Relaxed crystal structures

Li2ZnSnTe4 (I-42m), relaxed in HSE06+D3:
{"group": "I-42m", "cell": {"a": 6.06, "c": 12.618}, "sites": [["Li", "4d", 0, 0.5, 0.25], ["Zn", "2a", 0, 0, 0], ["Sn", "2b", 0, 0, 0.5], ["Te", "8i", 0.2426, 0.2426, 0.1284]]}

Li2ZnSiTe4 (I-42m), relaxed in HSE06+D3:
{"group": "I-42m", "cell": {"a": 5.876, "c": 12.465}, "sites": [["Li", "4d", 0, 0.5, 0.25], ["Zn", "2a", 0, 0, 0], ["Si", "2b", 0, 0, 0.5], ["Te", "8i", 0.2389, 0.2389, 0.3784]]}
